Relaxed structures from a DFT study of NH2 adsorbed on Si-terminated IrSi(011) (axes b < a < c)

They can include metastable forms and reference structures, such as a clean host or a free molecule. Learned potentials proposed many of the starting structures, and made any amorphous part.

A slab (H2Ir48NSi48), relaxed in rev-vdW-DF2 with the first 48 atoms held:
99
Lattice="13.176 0 0 -5.5698 11.9409 0 0 0 22.5" pbc="T T F"
Si 6.923 2.416 6
Si -0.296 2.818 6
Si 2.237 5.401 6
Si 8.194 5.803 6
Si -2.449 8.386 6
Si 3.507 8.788 6
Si 6.04 11.371 6
Si -1.179 11.774 6
Ir 0.398 0.6 6.788
Ir 4.62 2.107 6.788
Ir 8.888 3.585 6.788
Ir -0.066 5.092 6.788
Ir 4.201 6.571 6.788
Ir 8.423 8.078 6.788
Ir -0.485 9.556 6.788
Ir 3.737 11.063 6.788
Ir 6.696 0.194 7.05
Ir 10.963 1.672 7.05
Ir 2.009 3.179 7.05
Ir 6.277 4.657 7.05
Ir -2.677 6.164 7.05
Ir 1.59 7.643 7.05
Ir 5.812 9.15 7.05
Ir -3.096 10.628 7.05
Si 2.703 0.961 7.837
Si 8.66 1.364 7.837
Si 11.193 3.947 7.837
Si 3.973 4.349 7.837
Si 6.506 6.932 7.837
Si -0.713 7.334 7.837
Si 1.82 9.917 7.837
Si 7.777 10.319 7.837
Si 12.434 0.724 8.916
Si 5.215 1.126 8.916
Si 7.747 3.709 8.916
Si 0.528 4.111 8.916
Si 3.061 6.694 8.916
Si 9.018 7.096 8.916
Si -1.625 9.68 8.916
Si 4.331 10.082 8.916
Ir 10.131 0.415 9.704
Ir 1.222 1.894 9.704
Ir 5.444 3.401 9.704
Ir 9.712 4.879 9.704
Ir 0.758 6.386 9.704
Ir 5.025 7.864 9.704
Ir -3.929 9.371 9.704
Ir 0.339 10.849 9.704
Ir 7.526 1.504 9.913
Ir -1.378 2.972 9.908
Ir 2.836 4.493 9.908
Ir 7.115 5.963 9.911
Ir -1.855 7.473 9.905
Ir 2.43 8.948 9.895
Ir 6.64 10.46 9.912
Ir -2.258 11.931 9.91
Si 3.516 2.274 10.738
Si -1.171 5.262 10.736
Si 4.818 5.639 10.737
Si 7.312 8.246 10.745
Si 0.134 8.619 10.723
Si 2.629 11.226 10.748
Si -4.554 11.607 10.745
Si 9.504 2.653 10.752
Si 0.109 2.148 11.882
Si 6.154 2.505 11.885
Si 8.61 5.141 11.886
Si 1.419 5.51 11.92
Si 3.923 8.129 11.876
Si -3.233 8.473 11.877
Si -0.766 11.102 11.888
Si 5.262 11.467 11.887
Ir 1.616 7.842 12.529
Ir 6.851 0.288 12.599
Ir 10.982 1.863 12.6
Ir 2.167 3.281 12.571
Ir 6.299 4.848 12.583
Ir -2.501 6.263 12.559
Ir 5.971 9.254 12.604
Ir -3.071 10.813 12.585
Ir 4.207 1.357 12.802
Ir 8.383 2.905 12.817
Ir -0.485 4.339 12.77
Ir 3.685 5.878 12.792
Ir 8.009 7.329 12.805
Ir -0.997 8.829 12.765
Ir 3.324 10.315 12.813
Ir 7.501 11.85 12.81
Si 9.102 0.656 13.41
Si 1.874 1.071 13.408
Si 4.416 3.644 13.4
Si 10.372 4.067 13.424
Si 5.665 7.035 13.412
Si 8.227 9.611 13.414
Si 0.979 9.991 13.408
Si -0.267 6.622 13.635
N -0.105 6.618 15.344
H 0.467 7.3 15.835
H -0.393 5.836 15.928

A slab (H2Ir48NSi48), relaxed in rev-vdW-DF2 with the first 48 atoms held:
99
Lattice="13.176 0 0 -5.5698 11.9409 0 0 0 22.5" pbc="T T F"
Si 6.923 2.416 6
Si -0.296 2.818 6
Si 2.237 5.401 6
Si 8.194 5.803 6
Si -2.449 8.386 6
Si 3.507 8.788 6
Si 6.04 11.371 6
Si -1.179 11.774 6
Ir 0.398 0.6 6.788
Ir 4.62 2.107 6.788
Ir 8.888 3.585 6.788
Ir -0.066 5.092 6.788
Ir 4.201 6.571 6.788
Ir 8.423 8.078 6.788
Ir -0.485 9.556 6.788
Ir 3.737 11.063 6.788
Ir 6.696 0.194 7.05
Ir 10.963 1.672 7.05
Ir 2.009 3.179 7.05
Ir 6.277 4.657 7.05
Ir -2.677 6.164 7.05
Ir 1.59 7.643 7.05
Ir 5.812 9.15 7.05
Ir -3.096 10.628 7.05
Si 2.703 0.961 7.837
Si 8.66 1.364 7.837
Si 11.193 3.947 7.837
Si 3.973 4.349 7.837
Si 6.506 6.932 7.837
Si -0.713 7.334 7.837
Si 1.82 9.917 7.837
Si 7.777 10.319 7.837
Si 12.434 0.724 8.916
Si 5.215 1.126 8.916
Si 7.747 3.709 8.916
Si 0.528 4.111 8.916
Si 3.061 6.694 8.916
Si 9.018 7.096 8.916
Si -1.625 9.68 8.916
Si 4.331 10.082 8.916
Ir 10.131 0.415 9.704
Ir 1.222 1.894 9.704
Ir 5.444 3.401 9.704
Ir 9.712 4.879 9.704
Ir 0.758 6.386 9.704
Ir 5.025 7.864 9.704
Ir -3.929 9.371 9.704
Ir 0.339 10.849 9.704
Ir 7.519 1.521 9.9
Ir -1.379 2.972 9.91
Ir 2.833 4.485 9.908
Ir 7.111 5.954 9.908
Ir -1.849 7.47 9.911
Ir 6.637 10.452 9.902
Ir -2.264 11.926 9.91
Ir 2.46 8.998 10.018
Si 3.51 2.268 10.726
Si 9.506 2.648 10.745
Si -1.181 5.253 10.736
Si 4.816 5.622 10.733
Si 7.324 8.231 10.726
Si 0.13 8.614 10.742
Si 2.621 11.289 10.71
Si -4.563 11.602 10.731
Si 5.217 11.412 11.845
Si 0.073 2.097 11.881
Si 6.112 2.451 11.875
Si 8.581 5.091 11.882
Si 1.427 5.439 11.885
Si 3.884 8.003 11.874
Si -3.258 8.428 11.879
Si -0.811 11.049 11.874
Ir 6.838 0.226 12.537
Ir 5.938 9.177 12.539
Ir 10.936 1.8 12.586
Ir 2.136 3.221 12.564
Ir 6.27 4.791 12.569
Ir -2.546 6.214 12.579
Ir 1.556 7.752 12.605
Ir -3.12 10.772 12.57
Ir 3.279 10.161 12.702
Ir 4.171 1.298 12.773
Ir 8.34 2.851 12.794
Ir -0.519 4.28 12.778
Ir 3.666 5.807 12.798
Ir 7.981 7.275 12.786
Ir -1.032 8.815 12.783
Ir 7.447 11.792 12.788
Si 1.826 1.015 13.407
Si 4.394 3.571 13.411
Si 10.327 3.996 13.418
Si -0.305 6.558 13.421
Si 5.652 6.973 13.421
Si 8.182 9.559 13.397
Si 0.935 9.979 13.422
Si 9.025 0.639 13.45
N 3.759 11.22 14.611
H 4.723 11.051 14.916
H 3.088 11.008 15.354
